Relaxed surfaces of Ba3Au2 (R-3)

Miller indices refer to the conventional cell with roughly a = 9.8 Å, c = 19.1 Å. A slab's termination, or an adsorbate's site, needn't be the most stable one. Unless it was free, the lattice is the bulk crystal's, which may come from another functional.

A (10-11) slab (12 Au and 18 Ba atoms), relaxed in PBEsol:
30
Lattice="8.5103 0 0 -2.7037 8.0694 0 0 0 30.0282" pbc="T T F"
Ba 4.254 0.084 8.087
Au 6.59 2.259 8.186
Ba 4.191 4.408 8.584
Ba -2.644 8.067 9.439
Ba 0.089 4.27 9.803
Au 2.603 1.999 10.149
Au 2.929 6.669 10.598
Ba 5.764 1.936 11.218
Au 5.869 5.332 11.358
Au 0.478 1.927 12.269
Ba 0.183 7.613 12.329
Ba 2.971 4.067 12.678
Ba 4.622 7.486 13.626
Ba 7.103 3.973 14.222
Au 4.747 1.497 14.317
Au 4.163 4.339 15.711
Ba 1.807 1.864 15.806
Ba 1.584 6.42 16.403
Ba 5.938 1.77 17.35
Ba 6.023 6.293 17.699
Au -0.079 3.91 17.759
Au 3.041 0.505 18.67
Ba 3.146 3.9 18.81
Au 3.277 7.237 19.43
Au 6.307 3.837 19.879
Ba 0.31 1.566 20.225
Ba 0.34 5.839 20.589
Ba 4.718 1.429 21.444
Au 2.32 3.577 21.842
Ba 4.655 5.753 21.942

A (11-20) slab (36 Au and 54 Ba atoms), relaxed in PBEsol:
90
Lattice="13.0866 0 0 4.0358 16.5352 0 0 0 30.7122" pbc="T T F"
Ba 11.114 3.114 7.817
Ba 13.333 11.571 7.966
Ba 4.367 15.581 7.988
Ba 11.417 7.827 9.142
Ba 13.268 16.056 9.063
Au 13.119 5.122 9.21
Ba 9.316 13.818 9.248
Ba 7.309 5.556 9.279
Au 15.308 13.673 9.375
Au 5.259 8.109 9.79
Au 6.859 15.929 9.955
Au 8.898 2.684 10.116
Ba 3.905 11.058 10.131
Ba 1.747 2.525 10.173
Au 11.033 10.999 10.181
Au 11.806 1.212 10.339
Ba 5.763 1.536 10.421
Ba 7.888 9.879 10.48
Ba 2.305 6.898 10.644
Au 13.792 9.793 10.682
Au 4.761 4.622 11.095
Au 6.753 13.095 11.068
Ba 11.196 4.517 11.636
Au 9.012 7.019 11.715
Ba 4.081 15.004 11.734
Au 10.988 15.315 11.723
Ba 13.252 12.891 11.753
Ba 9.406 0.804 12.777
Ba 5.712 7.459 12.841
Ba 7.548 4.094 12.921
Ba 11.374 9.031 12.874
Ba 9.595 12.405 12.904
Ba 7.808 15.77 12.957
Au 8.142 9.452 13.834
Au 6.107 1.3 13.859
Ba 3.775 3.757 14.013
Ba 5.9 11.926 14.028
Ba 15.075 9.78 14.109
Ba 13.03 1.591 14.275
Au 10.346 3.521 14.713
Au 12.379 11.784 14.765
Au 5.322 15.126 15.039
Au 3.408 6.88 15.141
Ba 11.362 15.024 15.19
Ba 9.265 6.633 15.326
Ba 13.391 5.769 15.386
Ba 15.331 13.912 15.523
Au 6.162 5.522 15.571
Au 8.284 13.81 15.674
Au 10.278 0.617 15.948
Au 12.311 8.88 16
Ba 9.627 10.811 16.438
Ba 7.582 2.622 16.603
Ba 3.67 0.476 16.684
Ba 5.795 8.644 16.699
Au 1.428 2.95 16.878
Au 3.463 11.102 16.853
Ba 11.282 3.37 17.839
Ba 15.108 8.308 17.791
Ba 5.797 13.167 17.755
Ba 17.097 16.531 17.809
Ba 3.858 4.942 17.871
Ba 13.251 11.598 17.935
Au 13.644 5.382 18.997
Au 15.705 13.621 18.989
Ba 9.525 13.933 18.979
Ba 13.44 16.046 18.959
Ba 11.461 7.885 19.076
Au 4.809 7.78 19.617
Au 6.852 15.841 19.644
Au 8.865 2.608 20.03
Ba 7.266 5.503 20.068
Ba 1.682 2.522 20.232
Ba 3.807 10.866 20.291
Au 10.851 11.189 20.373
Au 11.624 1.403 20.531
Ba 7.823 9.876 20.539
Ba 5.665 1.344 20.581
Au 13.759 9.718 20.596
Au 6.747 13.007 20.757
Au 4.311 4.292 20.922
Au 11.384 15.264 21.337
Ba 2.261 6.845 21.433
Au 9.538 7.279 21.503
Ba 4.289 15.119 21.464
Ba 11.24 4.574 21.57
Ba 13.424 12.881 21.649
Ba 9.324 0.83 22.746
Ba 9.238 13.355 22.724
Ba 11.543 9.288 22.895

A (0001) slab (24 Au and 36 Ba atoms), relaxed in PBEsol:
60
Lattice="9.9415 0 0 0 17.2191 0 0 0 28.3668" pbc="T T F"
Ba 9.892 0.008 7.75
Ba 3.759 5.407 9.249
Ba 2.766 11.231 9.183
Ba 8.477 9.125 9.294
Ba 3.671 0.736 9.395
Ba 8.693 13.636 9.403
Ba 7.535 2.9 9.497
Au 0.958 2.536 9.701
Au 1.704 15.168 9.687
Au 7.271 16.765 9.775
Au 1.973 8.188 9.942
Au 6.099 11.371 9.94
Au 6.829 6.257 10.004
Ba 4.929 14.409 10.301
Ba 0.049 5.661 10.518
Ba 4.97 8.617 11.445
Ba 0.014 0.016 11.638
Au 4.024 11.705 12.198
Au 7.774 14.812 12.231
Au 2.823 6.22 12.349
Au 8.128 7.903 12.303
Au 3.181 16.601 12.307
Au 8.854 3.06 12.416
Ba 1.429 13.652 12.684
Ba 6.196 0.617 12.775
Ba 2.381 2.964 12.755
Ba 6.243 5.063 12.925
Ba 1.181 9.216 12.861
Ba 7.416 11.571 12.86
Ba 4.993 14.368 14.105
Ba 9.919 5.721 14.262
Ba 8.67 15.026 15.442
Ba 7.496 8.518 15.507
Ba 3.789 10.873 15.506
Ba 8.716 2.253 15.591
Ba 2.589 17.125 15.612
Ba 3.542 6.437 15.682
Au 2.148 13.869 16.018
Au 6.059 17.029 15.951
Au 1.79 3.487 16.06
Au 7.138 5.277 16.136
Au 6.784 12.186 16.064
Au 0.947 8.384 16.168
Ba 4.957 2.854 16.729
Ba 0.001 11.472 16.922
Ba 4.922 14.428 17.849
Ba 0.042 5.68 18.066
Au 8.813 8.718 18.427
Au 2.998 11.901 18.425
Au 8.083 13.832 18.363
Au 7.641 3.324 18.592
Au 4.012 0.334 18.665
Au 3.266 4.921 18.68
Ba 7.377 17.189 18.87
Ba 1.3 2.134 18.972
Ba 6.219 6.453 18.964
Ba 6.436 10.964 19.073
Ba 1.211 14.682 19.117
Ba 2.204 8.858 19.184
Ba 5.02 2.862 20.617

A (11-26) slab (24 Au and 36 Ba atoms), relaxed in PBEsol:
60
Lattice="13.0866 0 0 5.5343 15.4746 0 0 0 24.8838" pbc="T T F"
Ba 9.267 14.354 7.81
Ba 7.625 3.597 8.182
Ba 7.654 7.641 8.184
Ba 5.867 11.774 8.224
Ba 3.62 4.9 8.343
Au 11.656 12.087 8.278
Ba 11.568 2.275 8.495
Ba 11.46 8.77 8.541
Au 10.272 5.575 8.645
Au 14.611 7.751 8.617
Au 4.982 1.756 8.808
Ba 14.747 11.051 8.847
Au 6.133 14.982 8.881
Ba 13.039 15.046 9.029
Au 8.954 11.091 9.106
Au 6.158 5.83 10.345
Ba 13.159 5.695 10.619
Ba 3.968 8.241 10.558
Ba 2.173 1.693 10.654
Au 9.142 1.888 10.662
Au 10.43 15.18 11.004
Au 13.575 9.081 11.08
Ba 16.899 14.493 11.099
Au 4.741 11.346 11.192
Ba 7.611 13.343 11.273
Ba 11.264 11.978 11.354
Au 3.29 4.964 11.557
Ba 9.189 5.261 11.584
Ba 5.873 2.811 11.702
Ba 7.586 9.507 11.73
Ba 11.249 2.352 13.182
Ba 15.07 11.131 13.154
Au 0.746 0.199 13.327
Ba 13.468 15.376 13.3
Ba 11.393 8.659 13.53
Ba 15.046 7.295 13.611
Au 4.829 9.292 13.692
Ba 5.758 6.145 13.785
Au 9.082 11.556 13.804
Au 12.226 5.458 13.88
Au 7.98 3.275 14.222
Ba 1.863 3.47 14.23
Ba 5.602 12.397 14.326
Ba 9.498 14.942 14.264
Au 16.498 14.808 14.539
Au 13.703 9.547 15.778
Ba 9.618 5.592 15.855
Au 3.437 5.655 16.002
Ba 7.91 9.587 16.037
Au 12.14 3.407 16.076
Au 12.384 15.063 16.239
Ba 11.197 11.867 16.343
Au 8.045 12.886 16.267
Ba 5.554 2.888 16.388
Ba 0.416 0.263 16.541
Au 11.001 8.551 16.606
Ba 9.497 1.566 16.702
Ba 3.703 8.863 16.66
Ba 15.003 12.996 16.7
Ba 13.389 6.284 17.074

A (02-21) slab (36 Au and 54 Ba atoms), relaxed in PBEsol with the first 32 atoms held:
90
Lattice="13.8155 0 0 -6.6618 18.5514 0 0 0 28.3902" pbc="T T F"
Ba 6.908 2.664 12.097
Ba -3.331 11.939 12.097
Ba 6.795 6.576 12.449
Ba -3.444 15.851 12.449
Ba -0.987 4.406 12.603
Ba 2.589 13.682 12.603
Ba 10.341 1.34 12.937
Ba 0.103 10.615 12.937
Au 9.505 4.674 12.97
Au -0.733 13.95 12.97
Au -0.575 7.494 13.739
Au 3.002 16.77 13.739
Ba 2.71 6.848 13.889
Ba 6.287 16.124 13.889
Au 1.881 3.535 14.102
Au 5.458 12.811 14.102
Au 5.027 4.456 14.288
Au 8.604 13.732 14.288
Ba 4.197 1.143 14.501
Ba 7.774 10.419 14.501
Au 7.483 0.497 14.651
Au -2.756 9.773 14.651
Au 11.218 3.317 15.42
Au 0.979 12.593 15.42
Ba 10.382 6.652 15.453
Ba 0.143 15.927 15.453
Ba 7.895 3.585 15.787
Ba -2.343 12.861 15.787
Ba 0.113 1.416 15.941
Ba 3.69 10.691 15.941
Ba 0 5.328 16.293
Ba 3.577 14.603 16.293
Ba 13.329 0.113 8.019
Ba 3.75 12.243 8.102
Ba 5.82 1.721 8.444
Ba 9.578 10.869 8.437
Ba 0.257 3.924 8.503
Ba 6.096 7.728 8.58
Ba -3.625 16.908 8.733
Au 2.396 1.561 8.935
Au 6.383 10.871 9.091
Ba 9.589 4.153 9.595
Ba -0.537 13.505 9.641
Au -3.744 13.897 9.735
Au 6.354 4.704 9.754
Ba 1.14 8.23 9.823
Au 8.818 1.023 10.076
Au -1.363 10.372 10.076
Au 12.001 2.028 10.19
Au 1.788 11.353 10.36
Ba 4.061 16.918 10.404
Au 7.349 16.674 10.589
Ba 7.037 13.489 10.849
Au 3.994 7.181 10.907
Au 4.199 0.506 11.064
Ba 3.456 4.016 11.101
Au 7.946 9.665 11.109
Ba 4.588 10.241 11.634
Ba 0.94 0.945 11.729
Ba 10.714 8.006 11.663
Ba 0.245 17.362 11.738
Ba -0.229 9.261 16.727
Ba -4.27 16.322 16.661
Ba 3.578 18.457 16.653
Ba 5.897 7.026 16.756
Au 2.538 7.602 17.281
Ba 7.029 13.251 17.29
Au 6.286 16.761 17.326
Ba 3.448 3.778 17.541
Au 6.491 10.086 17.484
Au 3.135 0.593 17.802
Ba 6.423 0.349 17.987
Au 8.697 5.914 18.031
Au -1.516 15.239 18.201
Au -1.968 6.895 18.314
Au 1.667 16.244 18.314
Ba 9.345 9.037 18.568
Au 4.13 12.563 18.636
Au 0.413 3.37 18.655
Ba 11.022 3.762 18.749
Ba 0.896 13.113 18.796
Au 4.101 6.396 19.299
Au 8.088 15.706 19.455
Ba 0.294 0.359 19.657
Ba 4.388 9.539 19.81
Ba -3.588 13.343 19.887
Ba 4.664 15.546 19.946
Ba 0.907 6.398 19.954
Ba 6.735 5.024 20.288
Ba -2.845 17.154 20.371

A (01-12) slab (12 Au and 18 Ba atoms), relaxed in PBEsol with the first 12 atoms held:
30
Lattice="8.5103 0 0 0 9.9415 0 0 0 29.1586" pbc="T T F"
Au 0.465 3.975 12.124
Ba 0.206 7.365 12.516
Au 4.758 2.16 12.999
Ba 3.02 4.971 13.947
Ba 1.796 1.215 14.257
Au 5.922 6.785 14.272
Ba 7.113 3.756 14.902
Au 2.988 8.127 14.886
Ba 5.89 0 15.212
Au 4.151 2.811 16.16
Ba 0.193 7.547 16.643
Au 8.445 0.996 17.035
Ba 4.432 6.508 8.192
Au 5.878 3.646 8.753
Ba 0.129 5.498 8.835
Au 6.692 7.836 10.059
Ba 3.017 2.637 10.212
Ba 7.222 1.311 10.738
Au 2.685 5.801 10.804
Ba 5.876 4.986 11.521
Ba 4.18 8.59 11.907
Ba 4.73 6.322 17.251
Ba 3.033 9.926 17.638
Ba 1.688 3.659 18.421
Au 6.225 9.111 18.354
Ba 5.893 2.334 18.947
Au 2.218 7.076 19.099
Ba 0.27 9.415 20.324
Au 3.032 1.324 20.406
Ba 4.478 8.404 20.966

A (40-41) slab (30 Au and 45 Ba atoms), relaxed in PBEsol:
75
Lattice="9.9415 0 0 -4.9707 25.2969 0 0 0 26.6476" pbc="T T F"
Ba 6.107 8.419 8.003
Ba 2.568 5.802 8.248
Ba 3.789 11.903 8.242
Au 5.688 5.234 8.541
Ba 0.084 9.394 8.568
Ba -0.053 13.221 8.826
Au 2.816 14.998 8.986
Au 7.164 11.318 9.284
Au 3.205 8.812 9.444
Ba 0.082 17.091 9.445
Au -3.001 17.718 9.546
Ba -2.809 20.92 9.753
Ba 1.099 1.608 9.991
Ba 6.284 14.531 10.027
Ba 8.496 5.225 10.144
Ba 3.862 17.998 10.178
Au 3.871 21.24 10.194
Ba 2.531 24.224 10.404
Ba 5.049 2.763 10.618
Au -4.264 23.62 10.702
Au 7.839 8.448 10.814
Au 1.865 11.103 10.783
Au 2.213 4.581 11.192
Ba 4.912 6.585 11.288
Au 8.138 2.069 11.465
Ba 5.098 10.373 11.682
Au -0.857 14.79 11.669
Ba 1.331 7.863 12.009
Ba 2.376 14.241 11.964
Ba -1.086 11.427 12.197
Ba 1.155 20.574 12.18
Au 1.053 17.252 12.507
Ba -1.434 24.024 12.459
Ba -2.39 17.714 12.641
Au 2.821 1.888 12.965
Au 6.822 4.399 13.087
Ba 4.893 21.48 13.122
Ba 0 0 13.324
Ba 0.078 3.816 13.526
Au -1.852 20.898 13.561
Au 2.15 23.409 13.683
Ba 7.36 7.583 14.007
Au 3.918 8.045 14.141
Ba 6.405 1.273 14.189
Ba 3.816 4.722 14.468
Ba 6.057 13.87 14.451
Ba 3.64 17.434 14.639
Ba 2.594 11.056 14.684
Au 5.828 10.507 14.978
Ba -0.128 14.924 14.965
Au -3.167 23.228 15.183
Ba 0.059 18.712 15.36
Au 2.757 20.716 15.455
Au -2.868 16.849 15.834
Au 9.235 1.677 15.946
Au 3.105 14.194 15.865
Ba -0.078 22.533 16.03
Ba 2.44 1.072 16.244
Au 1.1 4.057 16.454
Ba 1.108 7.299 16.47
Ba -3.525 20.072 16.504
Ba -1.313 10.766 16.621
Ba 3.872 23.688 16.656
Ba 7.779 4.377 16.895
Au 7.972 7.579 17.102
Ba 4.888 8.205 17.202
Au 1.766 16.485 17.203
Au -2.194 13.979 17.364
Au 2.155 10.299 17.661
Ba 5.024 12.076 17.822
Ba 4.886 15.903 18.08
Au -0.717 20.063 18.106
Ba 1.182 13.394 18.406
Ba 2.402 19.494 18.4
Ba -1.137 16.878 18.645

A (12-32) slab (24 Au and 36 Ba atoms), relaxed in PBEsol with the first 29 atoms held:
60
Lattice="13.0866 0 0 -3.5164 13.3605 0 0 0 29.807" pbc="T T F"
Ba -3.443 13.263 12.679
Au 3.322 9.03 12.815
Au 6.988 0.34 12.898
Au -0.799 11.226 13.007
Ba 9.365 2.613 13.06
Ba 3.841 5.731 13.119
Ba 9.325 8.956 13.097
Ba 0.245 8.104 13.634
Ba 5.729 11.328 13.612
Ba 3.722 1.086 13.672
Au 10.369 5.833 13.724
Au 6.099 3.359 13.833
Au 6.248 8.029 13.916
Ba -0.073 3.796 14.052
Ba 2.018 11.373 14.904
Ba 7.626 5.589 15.755
Au 1.304 1.356 15.891
Au 1.453 6.026 15.974
Au 10.27 3.552 16.083
Ba 3.83 8.299 16.135
Ba 7.307 1.281 16.173
Ba -1.693 11.417 16.195
Ba 11.314 0.43 16.71
Ba 3.711 3.654 16.688
Ba 11.274 6.772 16.747
Au 4.835 11.52 16.8
Au 0.565 9.045 16.909
Au 4.23 0.355 16.992
Ba 7.479 9.483 17.128
Ba 7.61 5.502 8.091
Ba 0.029 0.465 8.736
Ba -2.014 10.318 9.941
Au 9.053 3.349 9.987
Au 8.792 7.931 10.038
Ba 9.378 0.064 10.096
Au 4.967 5.38 10.062
Ba 2.008 3.491 10.25
Ba 5.609 8.743 10.402
Ba 5.879 2.327 10.538
Ba 11.233 5.691 10.516
Au 2.674 0.202 10.63
Au 8.022 11.115 10.84
Au 11.875 2.451 10.906
Ba 1.859 11.444 11.058
Ba 7.548 5.669 11.933
Ba 0.015 3.688 17.868
Au 8.737 6.786 18.679
Au 9.246 11.765 18.736
Ba 2.116 11.366 18.772
Au 4.707 9.404 18.965
Ba 9.406 3.565 19.288
Ba 1.58 7.096 19.264
Ba 2.008 0.682 19.411
Au 11.893 1.361 19.764
Au 2.576 4.064 19.768
Au -1.528 5.932 19.798
Ba 5.76 6.506 19.858
Ba 10.564 9.107 20.045
Ba 6.389 12.034 20.114
Ba -0.043 3.813 21.704

A (02-21) slab (18 Au and 27 Ba atoms), relaxed in PBEsol with the first 15 atoms held:
45
Lattice="9.9415 0 0 -4.9707 12.8903 0 0 0 28.0375" pbc="T T F"
Ba 4.971 5.487 12.097
Ba 1.361 3.974 12.449
Ba 1.215 10.384 12.603
Ba 4.971 9.167 12.937
Au 2.16 7.187 12.97
Au -1.815 9.657 13.739
Ba 2.577 0.065 13.889
Au 5.967 0.483 14.102
Au 3.975 3.087 14.288
Ba 7.365 3.505 14.501
Au 6.785 6.803 14.651
Au 2.811 9.273 15.42
Ba 0 7.293 15.453
Ba 3.756 6.077 15.787
Ba 3.609 12.487 15.941
Ba 5.11 12.503 7.994
Ba 6.222 4.859 8.418
Ba 1.248 11.766 8.444
Ba 0.395 3.543 8.711
Au 7.627 1.735 8.913
Ba 2.618 7.56 9.62
Au 3.276 4.342 9.759
Au 5.822 7.849 10.077
Au 3.793 10.551 10.175
Ba -2.491 10.673 10.507
Au 1.733 1.018 10.569
Ba 4.877 1.776 11.021
Au 7.935 3.785 11.045
Ba 8.721 0.585 11.69
Ba -1.355 6.928 11.702
Ba -0.012 11.024 16.203
Ba -3.559 9.397 16.69
Ba 1.188 3.054 16.765
Au -3.009 12.594 17.239
Ba 5.004 1.889 17.388
Au 8.123 2.463 17.489
Au 1.207 6.093 18.08
Au -0.744 8.591 18.29
Ba -1.991 5.515 18.592
Au 1.684 12.239 18.603
Ba 2.434 9.075 18.74
Au 2.437 1.585 19.296
Ba 9.367 0.687 19.819
Ba -1.303 11.503 19.888
Ba 2.708 4.533 20.304

A (4-3-11) slab (30 Au and 45 Ba atoms), relaxed in PBEsol with the first 33 atoms held:
75
Lattice="13.8155 0 0 0.246 16.4326 0 0 0 29.0648" pbc="T T F"
Au 11.06 4.115 12.145
Ba 10.485 7.464 12.163
Au 9.91 10.814 12.182
Au 4.556 14.306 12.431
Ba 7.774 4.645 12.543
Ba 7.051 8.959 12.638
Au 12.181 15.906 12.576
Ba 1.233 14.198 12.872
Ba 13.702 2.244 13.018
Ba 3.69 3.717 13.677
Ba 2.589 8.196 13.824
Au 5.458 6.488 14.12
Ba 10.587 13.434 14.058
Ba 9.618 1.316 14.152
Au 13.082 8.088 14.265
Au 7.729 11.579 14.514
Ba 7.154 14.929 14.532
Au 6.333 1.846 14.551
Au 0.979 5.338 14.8
Au 8.604 6.938 14.945
Ba 4.443 12.109 14.912
Ba 3.72 16.424 15.007
Ba 11.472 5.23 15.241
Ba 10.372 9.708 15.387
Ba 0.359 11.182 16.046
Ba 13.074 15.66 16.193
Ba 7.011 4.466 16.427
Ba 6.287 8.781 16.521
Au 2.127 13.952 16.489
Au 9.751 15.552 16.634
Au 4.152 2.611 16.883
Ba 3.577 5.961 16.901
Au 3.002 9.311 16.92
Ba 0.404 10.004 8.063
Ba 10.777 5.301 8.945
Ba 9.438 9.63 9.055
Ba 2.478 3.068 9.577
Au 12.255 8.101 9.629
Ba 0.699 16.075 9.63
Au 6.267 10.006 9.798
Au 13.129 3.113 10.026
Au 0.512 12.747 10.01
Ba 4.665 7.158 10.08
Au 8.021 6.966 10.203
Ba 11.275 13.538 10.224
Ba 10.43 1.381 10.306
Ba 3.499 11.587 10.528
Au 1.92 8.749 10.631
Ba 5.855 0.573 11.377
Ba 7.305 12.739 11.352
Ba 0.232 6.051 11.46
Au 2.618 0.811 11.877
Ba 13.161 10.325 11.864
Au 9.114 15.458 11.894
Ba 0.901 3.101 17.201
Au 11.444 12.614 17.188
Au 5.194 14.4 17.171
Ba 13.83 7.374 17.605
Ba 6.757 0.687 17.713
Ba 8.207 12.852 17.688
Au 12.141 4.677 18.434
Ba 10.563 1.839 18.536
Ba 3.632 12.044 18.759
Ba 3.032 16.32 18.841
Au 6.041 6.46 18.862
Ba 9.397 6.268 18.985
Au 0.932 10.312 19.039
Au 13.549 0.678 19.055
Au 7.794 3.419 19.267
Au 1.806 5.324 19.436
Ba 13.608 13.783 19.435
Ba 11.584 10.357 19.488
Ba 4.623 3.796 20.01
Ba 3.284 8.125 20.12
Ba 13.657 3.421 21.002

A (2-1-13) slab (18 Au and 27 Ba atoms), relaxed in PBEsol with the first 19 atoms held:
45
Lattice="8.5103 0 0 2.7037 16.2105 0 0 0 27.5253" pbc="T T F"
Ba 4.194 3.917 11.684
Ba 8.304 5.3 11.829
Ba 8.317 15.896 11.798
Ba 1.213 1.068 11.943
Ba 5.491 8.064 12.206
Ba 9.907 9.556 12.608
Au 2.589 6.522 13.217
Au 4.359 10.918 13.395
Au 8.576 12.931 13.488
Ba 5.407 14.131 13.763
Au 10.749 15.33 14.037
Au 3.752 1.132 14.131
Au 5.522 5.529 14.308
Ba 6.714 2.495 14.917
Ba 2.62 3.987 15.319
Ba 6.897 10.983 15.582
Ba 8.317 6.751 15.697
Ba 2.498 12.365 15.727
Ba 3.917 8.133 15.842
Ba 5.931 8.473 8.04
Ba 10.047 10.455 8.219
Ba 2.495 0.701 8.264
Ba 7.14 2.923 8.704
Ba 2.473 6.691 9.455
Au 10.815 16.082 9.522
Au 1.595 3.464 9.81
Au 5.798 5.832 9.77
Au 8.188 8.613 10.148
Au 3.812 9.939 10.255
Au 5.442 14.786 10.613
Ba 6.671 11.703 10.864
Ba 2.677 13.157 11.21
Ba 8.138 15.104 16.315
Ba 1.44 0.347 16.661
Au 5.373 13.475 16.913
Au 4.299 2.112 17.271
Au 8.434 3.438 17.377
Au 6.516 8.587 17.716
Au 2.313 6.218 17.755
Au 8.51 12.179 18.003
Ba 5.638 5.36 18.07
Ba 9.481 9.128 18.822
Ba 6.574 1.595 19.306
Ba 5.616 11.349 19.262
Ba 2.18 3.577 19.486

A (12-35) slab (30 Au and 45 Ba atoms), relaxed in PBEsol with the first 25 atoms held:
75
Lattice="8.5103 0 0 -2.7037 25.6537 0 0 0 28.1125" pbc="T T F"
Au 4.151 15.109 11.812
Ba 4.593 18.807 12.062
Ba -2.498 25.009 12.08
Au -2.239 21.627 12.54
Ba 1.796 3.46 12.827
Ba 7.113 6.081 12.822
Au -0.065 13.567 13.109
Ba 0.193 10.186 13.57
Ba 1.613 16.387 13.587
Au 2.055 20.086 13.837
Au 3.218 24.883 13.925
Ba 5.89 2.519 14.053
Ba 3.103 12.782 14.056
Ba 0.316 23.044 14.059
Au 2.988 0.681 14.187
Au 4.151 5.477 14.275
Ba 4.593 9.176 14.525
Ba 6.013 15.377 14.543
Au 6.271 11.996 15.003
Ba -0.907 19.482 15.29
Ba 4.41 22.103 15.286
Au -0.065 3.936 15.573
Ba 0.193 0.554 16.033
Ba 1.613 6.756 16.051
Au 2.055 10.455 16.301
Ba 1.745 22.748 8.12
Au 3.109 7.263 8.399
Ba 2.679 4.043 8.578
Ba 4.51 10.194 8.71
Ba 3.32 16.787 8.798
Ba 6.159 6.249 8.876
Ba 5.914 22 8.97
Au 4.649 13.736 9.22
Au 5.942 18.677 9.29
Au 3.262 20.099 9.411
Ba 7.268 2.428 9.637
Au 3.955 24.684 9.577
Ba 0.475 8.889 9.658
Ba -1.495 15.746 10.242
Au 0.471 5.382 10.339
Ba 1.799 13.082 10.465
Au -0.068 22.971 10.805
Ba 0.25 19.718 10.956
Ba 4.112 0.349 11.094
Au 4.813 3.972 11.073
Au 6.118 8.813 11.262
Ba 3.242 6.952 11.526
Au 2.968 10.287 11.628
Ba 5.929 12.131 11.678
Ba 3.132 22.413 11.699
Ba 3.074 3.15 16.413
Ba 0.277 13.433 16.435
Au 3.238 15.276 16.484
Ba 2.964 18.611 16.586
Au 0.088 16.75 16.85
Au 1.393 21.592 17.039
Ba 2.094 25.215 17.018
Ba 5.956 5.846 17.156
Au 6.274 2.592 17.308
Ba 4.407 12.481 17.647
Au 5.735 20.182 17.774
Ba -0.81 9.817 17.871
Au 2.251 0.879 18.535
Ba 5.731 16.675 18.454
Ba -1.062 23.135 18.476
Au 2.944 5.464 18.701
Au 0.264 6.887 18.823
Au 1.557 11.827 18.892
Ba 0.292 3.563 19.143
Ba 0.047 19.315 19.237
Ba 2.886 8.777 19.314
Ba 1.696 15.369 19.402
Ba 3.527 21.52 19.534
Au 3.097 18.3 19.713
Ba 4.461 2.815 19.992
